Relaxed surfaces of Ir3Au3NiPt3 (R-3m)

Miller indices refer to the conventional cell with roughly a = 5.5 Å, c = 34.7 Å. A slab's termination, or an adsorbate's site, needn't be the most stable one. Unless it was free, the lattice is the bulk crystal's, which may come from another functional.

A (0001) slab (12 Au, 12 Ir, 4 Ni and 12 Pt atoms, net moment 1.5 μB), relaxed in r2SCAN:
40
Lattice="5.5603 0 0 -2.7802 4.8154 0 0 0 34.7178" pbc="T T F"
Au 1.38 0.797 7.08
Au 4.18 0.797 7.08
Au 2.78 3.222 7.08
Ir 0 3.21 7.321
Pt -1.388 2.409 9.477
Pt 1.388 2.409 9.477
Pt 0 4.813 9.477
Ni 0 0 9.6
Ir 0 1.612 11.67
Ir 2.78 1.605 11.659
Ir -1.384 4.01 11.67
Ir 1.384 4.01 11.67
Pt 1.382 0.798 13.844
Pt 4.179 0.798 13.844
Ni 0 3.21 13.768
Pt 2.78 3.22 13.844
Ir 0 0 16.049
Au -1.389 2.408 16.165
Au 1.389 2.408 16.165
Au 0 4.815 16.165
Au 0 1.606 18.553
Au -1.389 4.012 18.553
Au 1.389 4.012 18.553
Ir 2.78 1.605 18.669
Pt 1.399 0.808 20.874
Pt 4.162 0.808 20.874
Ni 0 3.21 20.949
Pt 2.78 3.2 20.874
Ir -1.384 2.411 23.047
Ir 1.384 2.411 23.047
Ir 0 4.809 23.047
Ir 0 0 23.059
Ni 2.78 1.605 25.118
Pt 0 1.607 25.241
Pt -1.388 4.012 25.241
Pt 1.388 4.012 25.241
Ir 0 3.21 27.397
Au 1.4 0.808 27.638
Au 4.16 0.808 27.638
Au 2.78 3.199 27.638
